Relaxed structures from a DFT study of C on As's site at the As core of the Lomer edge dislocation in GaAs (F-43m)

They can include metastable forms and reference structures, such as a clean host or a free molecule. Learned potentials proposed many of the starting structures, and made any amorphous part.

The defect in the dipole's cell (As279CGa280, charge -1), relaxed in r2SCAN:
560
Lattice="19.9079 -20.1493 -2.0116 19.9108 20.1493 1.9971 0 0 16.0337" pbc="T T T"
Ga 19.946 -18.003 -0.008
As 22.044 -16.562 -0.009
As 18.067 -16.517 -0.008
Ga 20.441 -12.251 -0.008
Ga 24.438 -12.274 -0.009
Ga 16.543 -12.154 -0.006
Ga 12.632 -11.988 -0.005
As 26.518 -10.87 -0.009
As 18.529 -10.76 -0.006
As 22.455 -10.809 -0.008
As 10.617 -10.68 -0.004
As 14.638 -10.685 -0.006
Ga 8.633 -6.678 -0.003
Ga 12.599 -6.677 -0.005
Ga 16.5 -6.567 -0.006
Ga 20.375 -6.475 -0.008
Ga 24.399 -6.452 -0.006
Ga 32.6 -6.361 -0.029
Ga 28.511 -6.317 0.026
As 10.615 -5.364 -0.004
As 6.727 -5.226 -0.003
As 14.505 -5.226 -0.005
As 18.357 -5.039 -0.007
As 22.325 -5.024 -0.007
As 26.374 -4.95 0.003
As 34.669 -4.918 0.034
As 30.612 -4.785 0.042
Ga 9.395 -1.238 -0.004
Ga 11.83 -1.238 -0.004
Ga 5.547 -0.822 -0.001
Ga 15.675 -0.821 -0.007
Ga 1.528 -0.742 0.003
Ga 19.687 -0.74 -0.007
Ga 23.721 -0.692 -0.005
Ga 37.291 -0.685 0.007
Ga 27.796 -0.626 0.034
Ga 33.106 -0.88 0.302
As 19.545 -19.404 1.994
Ga 18.289 -15.106 1.995
Ga 22.259 -15.138 1.995
As 20.326 -13.675 1.996
As 24.35 -13.73 1.995
As 16.469 -13.533 1.997
Ga 18.531 -9.365 1.997
Ga 22.461 -9.361 1.995
Ga 26.512 -9.376 1.994
Ga 10.617 -9.338 2
Ga 14.627 -9.339 1.998
As 8.608 -8.021 2.001
As 12.625 -8.02 1.999
As 16.578 -7.937 1.999
As 20.472 -7.901 1.996
As 24.471 -7.92 1.995
As 28.53 -7.857 1.993
Ga 10.612 -4.031 2
Ga 6.838 -3.864 2.001
Ga 14.386 -3.864 2
Ga 18.161 -3.625 1.997
Ga 22.137 -3.589 1.996
Ga 26.271 -3.46 1.994
Ga 34.577 -3.323 1.992
Ga 31.198 -3.245 1.993
As 8.787 -2.513 2
As 12.437 -2.514 2.001
As 5.111 -2.216 2.003
As 16.108 -2.214 1.998
As 20.047 -2.146 1.997
As 24.06 -2.11 1.995
As 36.929 -2.116 1.99
As 28.288 -2.014 1.994
C 32.934 -2.039 1.992
Ga 8.181 1.912 2.002
Ga 13.045 1.914 1.998
Ga 4.052 2.1 2.003
Ga 17.174 2.102 1.997
Ga 21.185 2.15 1.996
Ga 25.117 2.21 1.996
Ga 35.927 2.173 1.99
Ga 32.256 2.633 1.992
Ga 28.788 2.672 1.994
As 10.614 3.112 2
As 6.24 3.471 2.002
As 14.987 3.472 1.998
As 19.091 3.589 1.997
As 23.059 3.644 1.996
As 26.767 3.929 1.994
As 34.277 3.902 1.992
As 30.537 4.251 1.993
Ga 8.605 7.729 2.002
Ga 12.634 7.728 1.999
Ga 16.707 7.873 1.999
Ga 20.697 7.907 1.997
Ga 24.596 8.006 1.995
Ga 28.516 8.158 1.994
As 10.621 9.255 2.002
As 14.631 9.274 2
As 18.684 9.346 1.999
As 22.61 9.397 1.996
As 26.508 9.463 1.995
Ga 24.643 13.584 1.995
Ga 16.741 13.725 2.023
Ga 20.767 13.68 1.999
As 18.819 15.131 2
As 22.784 15.111 1.997
Ga 33.106 -0.88 3.682
As 34.669 -4.918 3.95
As 30.612 -4.785 3.943
Ga 19.944 -18.005 3.996
As 22.041 -16.563 3.999
As 18.055 -16.531 3.991
Ga 20.441 -12.252 4
Ga 24.437 -12.275 3.999
Ga 16.542 -12.154 4
Ga 12.632 -11.991 4.001
As 26.518 -10.87 3.997
As 18.529 -10.761 4.002
As 22.454 -10.81 3.999
As 10.618 -10.681 4.004
As 14.637 -10.686 4.002
Ga 8.633 -6.678 4.006
Ga 12.599 -6.678 4.004
Ga 16.499 -6.567 4.003
Ga 20.374 -6.475 4.001
Ga 24.398 -6.453 3.995
Ga 32.6 -6.361 4.013
Ga 28.511 -6.317 3.96
As 10.615 -5.364 4.005
As 6.727 -5.226 4.006
As 14.504 -5.227 4.004
As 18.357 -5.039 4.001
As 22.324 -5.025 3.999
As 26.373 -4.95 3.985
Ga 9.395 -1.238 4.003
Ga 11.83 -1.238 4.005
Ga 5.547 -0.822 4.006
Ga 15.675 -0.82 4.002
Ga 1.528 -0.741 4.004
Ga 19.687 -0.74 4.001
Ga 23.721 -0.692 3.996
Ga 37.291 -0.686 3.973
Ga 27.796 -0.626 3.954
As 7.747 0.53 4.005
As 13.477 0.532 4.003
As 3.672 0.695 4.007
As 17.549 0.698 4.001
As 21.577 0.75 4
As 25.607 0.827 4
As 35.357 0.771 3.951
As 31.774 1.225 3.955
As 29.277 1.324 3.984
Ga 10.616 4.64 4.004
Ga 6.404 4.915 4.006
Ga 14.828 4.916 4.003
Ga 18.88 5.013 4.002
Ga 22.845 5.058 4.001
Ga 26.679 5.3 3.998
Ga 34.366 5.282 3.987
Ga 30.532 5.556 3.991
As 8.583 6.221 4.005
As 12.65 6.221 4.004
As 16.792 6.417 4.003
As 20.808 6.483 4.002
As 24.665 6.629 4
As 28.523 6.822 3.998
As 32.537 6.826 3.995
Ga 10.636 10.765 4.005
Ga 14.637 10.769 4.003
Ga 18.681 10.794 4.002
Ga 22.61 10.791 4
Ga 26.518 10.81 3.999
As 16.673 12.233 4.003
As 24.567 12.213 3.999
As 12.64 12.295 4.004
As 20.67 12.253 4.001
Ga 22.965 16.526 4.001
Ga 18.963 16.568 4.002
As 21.07 17.999 4.001
As 32.817 -2.028 5.922
As 19.549 -19.406 6.003
Ga 18.282 -15.115 5.997
Ga 22.257 -15.14 6.003
As 20.321 -13.68 6.002
As 24.347 -13.731 6.002
As 16.468 -13.536 6.002
Ga 18.53 -9.367 6.006
Ga 22.46 -9.363 6.002
Ga 26.518 -9.366 5.992
Ga 30.529 -9.386 5.998
Ga 10.617 -9.34 6.009
Ga 14.626 -9.342 6.008
As 8.609 -8.022 6.01
As 12.625 -8.022 6.008
As 16.577 -7.938 6.007
As 20.47 -7.902 6.005
As 24.47 -7.919 5.999
As 28.533 -7.835 5.979
Ga 10.615 -4.03 6.009
Ga 6.843 -3.863 6.009
Ga 14.387 -3.864 6.008
Ga 18.162 -3.625 6.005
Ga 22.136 -3.592 6.003
Ga 26.241 -3.508 5.998
Ga 34.811 -3.526 5.987
Ga 30.566 -3.361 5.988
As 8.79 -2.513 6.008
As 12.439 -2.513 6.009
As 5.118 -2.215 6.011
As 16.11 -2.213 6.006
As 20.049 -2.147 6.004
As 24.062 -2.114 6
As 36.978 -2.113 5.986
As 28.235 -2.014 5.982
Ga 8.18 1.912 6.01
Ga 13.047 1.914 6.007
Ga 4.05 2.099 6.01
Ga 17.176 2.102 6.005
Ga 21.188 2.149 6.005
Ga 25.123 2.207 6.002
Ga 35.9 2.161 5.952
Ga 32.268 2.598 5.96
Ga 28.795 2.664 5.984
As 10.614 3.112 6.008
As 6.239 3.471 6.01
As 14.989 3.471 6.007
As 19.094 3.588 6.006
As 23.064 3.642 6.006
As 26.774 3.925 6
As 34.27 3.899 5.986
As 30.553 4.232 5.979
Ga 8.605 7.729 6.008
Ga 12.634 7.728 6.008
Ga 16.707 7.873 6.006
Ga 20.698 7.906 6.006
Ga 24.596 8.006 6.004
Ga 28.516 8.158 6.001
As 10.62 9.255 6.007
As 14.631 9.274 6.007
As 18.684 9.346 6.006
As 22.61 9.397 6.004
As 26.509 9.462 6.004
Ga 24.644 13.583 6.004
Ga 16.741 13.725 5.983
Ga 20.767 13.68 6.004
As 18.819 15.131 6.003
As 22.785 15.11 6.005
Ga 19.945 -18.009 8.01
As 22.042 -16.563 8.009
As 18.065 -16.523 8.009
Ga 20.437 -12.257 8.008
Ga 24.438 -12.273 8.004
Ga 16.539 -12.161 8.011
Ga 12.631 -12 8.012
As 26.518 -10.866 8
As 18.525 -10.765 8.01
As 22.451 -10.812 8.006
As 10.62 -10.686 8.013
As 14.635 -10.692 8.011
Ga 8.634 -6.678 8.014
Ga 12.598 -6.678 8.012
Ga 16.498 -6.567 8.011
Ga 20.369 -6.476 8.008
Ga 24.384 -6.461 8.006
Ga 28.476 -6.366 8.003
Ga 32.581 -6.373 8.006
As 10.616 -5.364 8.013
As 6.728 -5.226 8.013
As 14.503 -5.226 8.012
As 18.354 -5.039 8.009
As 22.318 -5.026 8.008
As 26.36 -4.968 8.003
As 34.689 -4.969 8.002
As 30.527 -4.849 8
Ga 9.397 -1.237 8.012
Ga 11.832 -1.238 8.013
Ga 5.55 -0.821 8.015
Ga 15.677 -0.821 8.01
Ga 1.535 -0.742 8.014
Ga 19.692 -0.741 8.009
Ga 23.73 -0.699 8.005
Ga 37.314 -0.706 7.995
Ga 27.823 -0.634 7.994
Ga 33.226 -0.635 7.962
As 7.748 0.531 8.014
As 13.479 0.532 8.011
As 3.675 0.696 8.016
As 17.552 0.697 8.009
As 21.585 0.747 8.008
As 25.623 0.817 8.006
As 35.419 0.809 7.99
As 29.276 1.337 8.001
As 31.761 1.325 8.002
Ga 10.616 4.64 8.013
Ga 6.403 4.915 8.014
Ga 14.829 4.915 8.011
Ga 18.882 5.012 8.01
Ga 22.848 5.056 8.01
Ga 26.683 5.296 8.003
Ga 34.367 5.276 7.992
Ga 30.54 5.539 7.987
As 8.582 6.222 8.012
As 12.651 6.22 8.012
As 16.793 6.417 8.011
As 20.811 6.482 8.01
As 24.669 6.627 8.007
As 28.532 6.813 7.999
As 32.537 6.819 8
Ga 14.645 10.765 8.012
Ga 18.675 10.802 8.003
Ga 22.61 10.791 8.008
Ga 26.52 10.806 8.01
As 16.666 12.249 7.994
As 24.568 12.211 8.008
As 12.638 12.277 8.015
As 20.67 12.255 8.008
Ga 22.977 16.525 8.009
Ga 18.998 16.563 8.007
As 21.089 18.002 8.007
As 19.549 -19.406 10.016
Ga 18.283 -15.114 10.021
Ga 22.259 -15.138 10.013
As 20.322 -13.679 10.015
As 24.35 -13.726 10.012
As 16.469 -13.536 10.02
Ga 18.528 -9.367 10.013
Ga 22.457 -9.364 10.011
Ga 26.506 -9.383 10.011
Ga 30.525 -9.393 10.01
Ga 10.617 -9.341 10.016
Ga 14.626 -9.342 10.014
As 8.609 -8.022 10.017
As 12.625 -8.022 10.015
As 16.576 -7.939 10.014
As 20.468 -7.902 10.012
As 24.465 -7.924 10.011
As 28.514 -7.865 10.01
Ga 10.616 -4.03 10.017
Ga 6.844 -3.864 10.017
Ga 14.387 -3.864 10.016
Ga 18.161 -3.625 10.013
Ga 22.133 -3.594 10.012
Ga 26.227 -3.517 10.011
Ga 34.826 -3.518 10.009
Ga 30.534 -3.361 10.01
As 8.791 -2.513 10.016
As 12.44 -2.513 10.017
As 5.12 -2.214 10.019
As 16.11 -2.213 10.014
As 20.048 -2.147 10.013
As 24.06 -2.115 10.012
As 36.988 -2.116 10.007
As 28.227 -2.022 10.011
As 32.828 -2.022 10.009
Ga 8.18 1.913 10.019
Ga 13.048 1.914 10.016
Ga 4.051 2.1 10.02
Ga 17.178 2.102 10.014
Ga 21.191 2.147 10.013
Ga 25.129 2.201 10.013
Ga 35.914 2.186 10.007
Ga 28.791 2.67 10.01
Ga 32.258 2.66 10.009
As 10.615 3.113 10.017
As 6.239 3.472 10.019
As 14.99 3.472 10.016
As 19.096 3.587 10.014
As 23.067 3.639 10.014
As 26.77 3.928 10.011
As 34.278 3.917 10.009
As 30.529 4.262 10.01
Ga 8.602 7.729 10.016
Ga 12.633 7.729 10.015
Ga 16.709 7.872 10.015
Ga 20.697 7.909 10.011
Ga 24.599 8.003 10.011
Ga 28.525 8.143 10.01
As 10.616 9.254 10.014
As 14.632 9.272 10.015
As 18.683 9.35 10.009
As 22.612 9.396 10.012
As 26.517 9.453 10.011
Ga 24.645 13.583 10.011
Ga 16.759 13.69 10.012
Ga 20.77 13.679 10.013
As 18.821 15.128 10.012
As 22.787 15.111 10.013
Ga 19.945 -18.005 12.023
As 22.042 -16.562 12.017
As 18.056 -16.53 12.027
Ga 20.441 -12.252 12.018
Ga 24.439 -12.272 12.019
Ga 16.542 -12.154 12.022
Ga 12.632 -11.991 12.022
As 26.519 -10.866 12.022
As 18.529 -10.76 12.019
As 22.454 -10.809 12.017
As 10.618 -10.681 12.021
As 14.637 -10.686 12.019
Ga 8.634 -6.679 12.021
Ga 12.598 -6.679 12.019
Ga 16.498 -6.568 12.018
Ga 20.369 -6.477 12.017
Ga 24.384 -6.461 12.016
Ga 28.476 -6.366 12.017
Ga 32.581 -6.373 12.013
As 10.616 -5.365 12.021
As 6.728 -5.226 12.021
As 14.503 -5.227 12.02
As 18.354 -5.039 12.017
As 22.318 -5.026 12.017
As 26.36 -4.968 12.018
As 34.689 -4.969 12.015
As 30.527 -4.849 12.019
Ga 9.397 -1.237 12.021
Ga 11.832 -1.238 12.022
Ga 5.55 -0.822 12.024
Ga 15.677 -0.821 12.019
Ga 1.535 -0.742 12.026
Ga 19.692 -0.741 12.018
Ga 23.73 -0.699 12.019
Ga 37.314 -0.706 12.02
Ga 27.823 -0.634 12.027
As 7.748 0.531 12.023
As 13.479 0.531 12.02
As 3.675 0.696 12.025
As 17.552 0.697 12.018
As 21.585 0.747 12.018
As 25.623 0.817 12.02
As 35.419 0.809 12.025
As 29.276 1.337 12.019
As 31.762 1.325 12.017
Ga 10.615 4.641 12.021
Ga 6.403 4.917 12.023
Ga 14.828 4.917 12.019
Ga 18.882 5.013 12.018
Ga 22.846 5.058 12.017
Ga 26.683 5.296 12.018
Ga 34.367 5.276 12.025
Ga 30.54 5.539 12.033
As 8.581 6.223 12.022
As 12.65 6.223 12.021
As 16.794 6.417 12.019
As 20.808 6.486 12.017
As 24.668 6.627 12.016
As 28.532 6.813 12.022
As 32.538 6.819 12.018
Ga 14.641 10.763 12.02
Ga 18.683 10.79 12.019
Ga 22.61 10.791 12.016
Ga 26.52 10.806 12.013
As 16.675 12.229 12.02
As 24.569 12.21 12.014
As 12.63 12.279 12.021
As 20.67 12.254 12.017
Ga 22.98 16.524 12.017
Ga 19.007 16.556 12.019
As 21.092 18.001 12.017
Ga 33.226 -0.635 12.056
As 19.545 -19.404 14.024
Ga 18.289 -15.106 14.024
Ga 22.259 -15.138 14.022
As 20.326 -13.674 14.021
As 24.349 -13.73 14.021
As 16.469 -13.533 14.024
Ga 18.531 -9.365 14.023
Ga 22.462 -9.361 14.022
Ga 26.518 -9.366 14.029
Ga 30.529 -9.386 14.021
Ga 10.617 -9.338 14.025
Ga 14.627 -9.339 14.024
As 8.608 -8.021 14.026
As 12.625 -8.02 14.024
As 16.578 -7.937 14.023
As 20.472 -7.901 14.022
As 24.471 -7.918 14.024
As 28.533 -7.835 14.042
Ga 10.615 -4.031 14.025
Ga 6.843 -3.864 14.026
Ga 14.387 -3.864 14.024
Ga 18.161 -3.625 14.022
Ga 22.136 -3.592 14.022
Ga 26.241 -3.508 14.024
Ga 34.811 -3.526 14.03
Ga 30.566 -3.361 14.032
As 8.79 -2.513 14.024
As 12.439 -2.514 14.026
As 5.119 -2.215 14.028
As 16.11 -2.214 14.023
As 20.048 -2.147 14.023
As 24.062 -2.115 14.024
As 36.978 -2.113 14.028
As 28.235 -2.015 14.04
Ga 8.18 1.913 14.027
Ga 13.047 1.914 14.024
Ga 4.05 2.1 14.03
Ga 17.176 2.102 14.022
Ga 21.188 2.149 14.021
Ga 25.123 2.207 14.023
Ga 28.795 2.664 14.036
As 10.614 3.113 14.025
As 6.239 3.472 14.027
As 14.989 3.472 14.023
As 19.094 3.589 14.022
As 23.063 3.643 14.02
As 26.774 3.925 14.022
As 34.27 3.899 14.031
As 30.553 4.232 14.04
Ga 8.602 7.729 14.027
Ga 12.633 7.729 14.026
Ga 16.708 7.872 14.023
Ga 20.695 7.909 14.024
Ga 24.596 8.006 14.02
Ga 28.516 8.158 14.02
As 10.617 9.254 14.028
As 14.632 9.272 14.025
As 18.682 9.35 14.028
As 22.609 9.398 14.02
As 26.508 9.463 14.019
Ga 24.646 13.582 14.019
Ga 16.759 13.689 14.027
Ga 20.77 13.678 14.023
As 18.821 15.127 14.025
As 22.788 15.11 14.021
As 32.817 -2.028 14.096
Ga 35.9 2.162 14.062
Ga 32.269 2.599 14.058
As 7.747 0.53 16.031
As 13.477 0.531 16.028
As 3.672 0.695 16.034
As 17.549 0.698 16.026
As 21.577 0.749 16.025
As 25.607 0.827 16.025
As 29.277 1.325 16.036
Ga 10.616 4.64 16.03
Ga 6.404 4.916 16.032
Ga 14.828 4.916 16.028
Ga 18.88 5.013 16.026
Ga 22.845 5.058 16.025
Ga 26.678 5.3 16.024
Ga 34.366 5.282 16.03
Ga 30.532 5.556 16.028
As 8.582 6.222 16.031
As 12.65 6.221 16.029
As 16.792 6.418 16.028
As 20.808 6.483 16.026
As 24.665 6.63 16.024
As 28.523 6.822 16.024
As 32.537 6.826 16.023
Ga 14.645 10.765 16.029
Ga 18.675 10.802 16.035
Ga 22.609 10.792 16.025
Ga 26.517 10.81 16.024
As 16.666 12.249 16.045
As 24.566 12.213 16.024
As 12.638 12.277 16.026
As 20.669 12.255 16.028
Ga 22.977 16.524 16.026
Ga 18.999 16.563 16.03
As 21.09 18.001 16.027
As 35.357 0.772 16.062
As 31.774 1.225 16.064
